Relaxed surfaces of Fe5Ge2 (R-3m)

Miller indices refer to the conventional cell with roughly a = 4.1 Å, c = 17.5 Å. A slab's termination, or an adsorbate's site, needn't be the most stable one. Unless it was free, the lattice is the bulk crystal's, which may come from another functional.

A (0001) slab (10 Fe and 4 Ge atoms, net moment 25.3 μB), relaxed in r2SCAN+rVV10:
14
Lattice="4.0549 0 0 -2.0274 3.5116 0 0 0 25.303" pbc="T T F"
Fe 0 0 7.486
Ge 0 2.341 7.886
Fe 2.027 1.171 8.634
Fe 0 0 9.788
Fe 0 2.341 10.516
Ge 2.027 1.171 11.194
Fe 0 0 12.337
Fe 0 2.341 12.966
Ge 2.027 1.171 14.109
Fe 0 0 14.787
Fe 0 2.341 15.515
Fe 2.027 1.171 16.669
Ge 0 0 17.417
Fe 0 2.341 17.817

A (01-15) slab (25 Fe and 10 Ge atoms, net moment 64.2 μB), relaxed in r2SCAN+rVV10 with the first 13 atoms held:
35
Lattice="4.0549 0 0 2.0274 8.3554 0 0 0 26.2253" pbc="T T F"
Ge 2.027 0.037 11.158
Fe 4.055 1.952 11.397
Ge 2.027 3.867 11.637
Fe 4.055 5.992 12.082
Fe 2.027 8.006 12.419
Fe 2.027 1.793 12.882
Fe 4.055 3.807 13.219
Ge 2.027 5.932 13.664
Fe 4.055 7.847 13.904
Ge 4.055 1.407 14.143
Fe 2.027 3.532 14.589
Fe 4.055 5.546 14.925
Fe 2.027 7.689 15.388
Ge 4.055 0.81 7.006
Fe 2.027 2.458 7.309
Fe 2.027 6.924 8.005
Fe 2.027 0.148 8.331
Ge 4.055 5.635 8.262
Fe 4.055 2.598 8.638
Fe 2.027 4.473 8.9
Fe 4.055 0.233 9.691
Fe 2.027 2.147 9.875
Fe 4.055 4.286 10.351
Fe 2.027 6.295 10.624
Fe 2.027 1.355 15.734
Ge 4.055 3.438 16.14
Fe 2.027 5.412 16.41
Ge 4.055 7.331 16.668
Fe 4.055 1.06 17.127
Fe 2.027 3.096 17.482
Fe 4.055 5.248 17.904
Fe 2.027 7.183 18.232
Ge 2.027 0.897 18.625
Fe 4.055 3.022 18.805
Ge 2.027 4.864 19.207

A (10-17) slab (25 Fe and 10 Ge atoms, net moment 64.6 μB), relaxed in r2SCAN+rVV10:
35
Lattice="4.0549 0 0 -2.0274 10.1339 0 0 0 22.6791" pbc="T T F"
Ge 0 6.006 6.907
Fe 0 0.209 7.142
Ge 2.027 1.632 7.146
Fe 0 3.11 7.274
Fe 2.027 4.543 7.315
Fe 2.027 7.346 7.304
Fe 0 8.858 7.264
Fe 2.027 0.13 9.249
Fe 2.027 3.102 9.198
Ge 2.027 8.917 9.192
Fe 0 1.585 9.265
Fe 2.027 5.986 9.316
Fe 0 7.348 9.299
Ge 0 4.463 9.387
Ge 2.027 1.645 11.143
Fe 2.027 4.455 11.34
Fe 0 5.942 11.313
Fe 0 8.834 11.272
Fe 0 0.076 11.407
Fe 0 2.969 11.366
Ge 2.027 7.265 11.537
Ge 0 4.447 13.292
Fe 0 1.563 13.38
Fe 2.027 2.924 13.364
Fe 0 7.325 13.414
Fe 2.027 8.78 13.43
Fe 2.027 5.808 13.481
Ge 0 10.128 13.487
Fe 0 0.052 15.415
Fe 2.027 1.564 15.375
Fe 2.027 4.368 15.364
Fe 0 5.8 15.405
Ge 2.027 7.278 15.533
Fe 0 8.701 15.537
Ge 0 2.904 15.772

A (1 0 -1 10) slab (35 Fe and 14 Ge atoms, net moment 89.6 μB), relaxed in r2SCAN+rVV10:
49
Lattice="4.0549 0 0 0 13.1368 0 0 0 25.1493" pbc="T T F"
Ge 2.027 12.564 7.337
Fe 0 0.861 7.456
Fe 0 11.256 7.605
Ge 2.027 7.167 7.919
Fe 2.027 9.915 7.979
Fe 0 8.512 8.142
Fe 0 5.816 8.548
Fe 2.027 4.412 8.686
Ge 0 2.978 8.765
Fe 2.027 1.433 8.922
Fe 0 12.945 9.527
Fe 2.027 11.599 9.746
Ge 0 10.257 9.867
Fe 2.027 8.767 10.181
Fe 0 7.484 10.372
Fe 0 4.658 10.603
Ge 2.027 6.028 10.621
Fe 2.027 3.16 10.837
Fe 0 1.715 11.05
Ge 2.027 0.358 11.267
Fe 2.027 10.506 11.945
Fe 0 11.867 11.855
Fe 2.027 7.71 12.392
Ge 0 9.037 12.435
Fe 0 6.258 12.575
Ge 0 3.479 12.714
Fe 2.027 4.806 12.757
Fe 2.027 2.01 13.205
Fe 0 0.649 13.295
Ge 2.027 12.159 13.882
Fe 0 10.801 14.099
Fe 2.027 9.356 14.313
Ge 2.027 6.489 14.528
Fe 0 7.858 14.546
Fe 0 5.032 14.777
Fe 2.027 3.749 14.968
Ge 0 2.259 15.282
Fe 2.027 0.917 15.403
Fe 0 12.708 15.622
Fe 2.027 11.083 16.227
Ge 0 9.538 16.385
Fe 2.027 8.104 16.464
Fe 0 6.7 16.601
Fe 0 4.004 17.008
Fe 2.027 2.601 17.17
Ge 2.027 5.349 17.231
Fe 0 1.26 17.545
Fe 0 11.655 17.693
Ge 2.027 13.088 17.812

A (10-14) slab (40 Fe and 16 Ge atoms, net moment 101.8 μB), relaxed in r2SCAN+rVV10:
56
Lattice="4.0549 0 0 0 15.1632 0 0 0 25.1878" pbc="T T F"
Fe 0 0.114 7.234
Ge 2.027 14.045 7.57
Fe 2.027 9.031 7.727
Fe 2.027 1.331 7.793
Ge 0 2.73 7.845
Ge 0 10.369 7.768
Fe 2.027 11.664 8.22
Fe 2.027 4.058 8.362
Ge 2.027 6.774 8.642
Fe 0 5.37 8.744
Fe 0 13.069 8.703
Fe 0 8.221 9.233
Fe 0 0.596 9.496
Fe 2.027 9.801 9.922
Fe 2.027 2.183 9.997
Fe 0 11.172 10.175
Fe 0 3.57 10.259
Ge 2.027 12.522 10.573
Ge 2.027 4.842 10.761
Fe 0 6.399 10.988
Fe 0 13.895 11.063
Fe 2.027 0.098 11.372
Fe 2.027 7.698 11.379
Ge 0 9.219 11.646
Ge 0 1.643 11.721
Fe 2.027 10.482 12.234
Fe 2.027 2.905 12.324
Fe 0 4.377 12.614
Fe 0 11.88 12.574
Fe 2.027 13.352 12.864
Fe 2.027 5.774 12.954
Ge 0 7.037 13.542
Ge 0 14.614 13.466
Fe 2.027 0.995 13.816
Fe 2.027 8.559 13.809
Fe 0 2.362 14.125
Fe 0 9.858 14.2
Ge 2.027 11.414 14.426
Ge 2.027 3.734 14.615
Fe 0 12.686 14.929
Fe 0 5.085 15.013
Fe 2.027 14.073 15.191
Fe 2.027 6.455 15.266
Fe 0 0.497 15.692
Fe 0 8.035 15.955
Fe 0 10.886 16.444
Fe 0 3.187 16.485
Ge 2.027 9.482 16.545
Fe 2.027 12.198 16.826
Fe 2.027 4.592 16.967
Ge 0 13.526 17.343
Ge 0 5.887 17.419
Fe 2.027 14.925 17.395
Fe 2.027 7.225 17.461
Ge 2.027 2.212 17.618
Fe 0 0.98 17.954

A (11-26) slab (35 Fe and 14 Ge atoms, net moment 90.1 μB), relaxed in r2SCAN+rVV10:
49
Lattice="7.0233 0 0 2.3411 7.2111 0 0 0 25.9249" pbc="T T F"
Ge 4.656 1.376 7.185
Fe 6.985 1.938 7.704
Ge 7.588 4.254 7.761
Fe 5.82 6.042 7.883
Fe 2.522 2.627 7.959
Fe 8.187 6.662 8.197
Ge 1.217 0.003 8.545
Fe 5.142 3.535 8.473
Fe 3.458 0.778 9.199
Fe 2.444 4.83 9.331
Fe 5.775 1.456 9.714
Fe 1.091 2.349 9.901
Fe 4.703 5.464 9.918
Ge 7.04 6.196 10.39
Ge 3.535 2.861 10.462
Fe 2.338 6.827 10.747
Fe 5.917 3.656 11.07
Fe 2.296 0.393 11.309
Fe 8.252 4.282 11.515
Fe 4.646 1.121 11.812
Ge 7.025 1.655 12.111
Ge 3.52 5.202 12.112
Fe 5.875 5.659 12.43
Fe 2.337 2.519 12.729
Fe 8.194 6.442 12.962
Fe 4.686 3.154 13.195
Fe 1.148 0.013 13.495
Ge 3.503 0.471 13.813
Ge 7.021 4.017 13.814
Fe 2.377 4.552 14.113
Fe 5.794 1.391 14.41
Fe 4.727 5.28 14.616
Fe 1.107 2.016 14.855
Fe 7.027 6.056 15.178
Ge 3.488 2.812 15.463
Ge 2.324 6.688 15.534
Fe 2.32 0.209 16.007
Fe 5.933 3.324 16.024
Fe 8.272 4.217 16.211
Fe 4.579 0.842 16.594
Fe 3.565 4.894 16.726
Ge 5.806 5.669 17.38
Fe 1.881 2.137 17.452
Fe 8.201 6.222 17.728
Fe 4.501 3.046 17.966
Fe 3.545 6.841 18.042
Ge 6.459 1.419 18.164
Fe 7.062 3.734 18.221
Ge 2.368 4.297 18.74

A (01-18) slab (30 Fe and 12 Ge atoms, net moment 77.4 μB), relaxed in r2SCAN+rVV10:
42
Lattice="4.0549 0 0 0 11.1018 0 0 0 24.9021" pbc="T T F"
Ge 0 5.417 7.136
Ge 2.027 1.723 7.514
Fe 2.027 10.235 7.67
Fe 0 3.025 7.755
Fe 2.027 7.281 7.764
Ge 0 8.962 7.816
Fe 0 0.434 8.141
Fe 2.027 4.435 8.271
Fe 0 6.883 9.078
Fe 2.027 0.434 9.678
Fe 0 4.49 9.737
Fe 2.027 8.832 9.744
Fe 0 2.034 10.092
Ge 2.027 6.214 10.275
Ge 0 10.653 10.721
Fe 2.027 3.827 10.911
Fe 0 8.167 11.113
Fe 2.027 1.535 11.73
Fe 0 5.853 11.849
Fe 2.027 10.136 11.932
Ge 0 3.316 12.248
Ge 2.027 7.762 12.654
Fe 0 0.941 12.97
Fe 2.027 5.225 13.053
Fe 0 9.543 13.172
Fe 2.027 2.91 13.789
Fe 0 7.25 13.991
Ge 2.027 0.425 14.181
Ge 0 4.864 14.628
Fe 2.027 9.044 14.81
Fe 0 2.245 15.158
Fe 2.027 6.587 15.165
Fe 0 10.644 15.224
Fe 2.027 4.194 15.824
Fe 0 6.643 16.631
Fe 2.027 10.644 16.762
Ge 2.027 2.116 17.086
Fe 0 3.797 17.138
Fe 2.027 8.052 17.147
Fe 0 0.843 17.232
Ge 0 9.355 17.388
Ge 2.027 5.661 17.766

A (11-20) slab (30 Fe and 12 Ge atoms, net moment 78 μB), relaxed in r2SCAN+rVV10:
42
Lattice="6.4061 0 0 -2.5666 6.5375 0 0 0 24.2772" pbc="T T F"
Ge 0.61 2.76 6.939
Ge 3.229 3.777 6.939
Fe 2.407 0.955 7.043
Fe 4.697 1.833 7.028
Fe -0.857 4.705 7.028
Fe 1.433 5.582 7.043
Fe 0 0 7.171
Ge 4.543 0.538 9.116
Fe 0.444 1.439 9.063
Fe 2.72 2.334 9.081
Fe -1.283 3.269 9.085
Fe 1.12 4.204 9.081
Fe 3.396 5.098 9.063
Ge -0.704 6 9.116
Fe 0 0 11.117
Fe 2.421 0.956 11.113
Fe 4.692 1.849 11.136
Ge 0.581 2.744 11.117
Ge 3.259 3.794 11.117
Fe -0.853 4.688 11.136
Fe 1.418 5.581 11.113
Fe 0.43 1.419 13.141
Fe 3.409 5.118 13.141
Ge 4.542 0.525 13.16
Fe 2.701 2.312 13.164
Fe -1.283 3.269 13.161
Fe 1.138 4.225 13.164
Ge -0.703 6.012 13.16
Fe 0 0 15.192
Fe 2.403 0.935 15.196
Fe 4.679 1.829 15.214
Ge 0.58 2.731 15.161
Ge 3.26 3.806 15.161
Fe -0.839 4.708 15.214
Fe 1.436 5.602 15.196
Fe -1.283 3.269 17.107
Fe 0.426 1.436 17.249
Fe 2.716 2.314 17.234
Fe 1.124 4.224 17.234
Fe 3.413 5.102 17.249
Ge 4.513 0.509 17.339
Ge -0.673 6.029 17.339
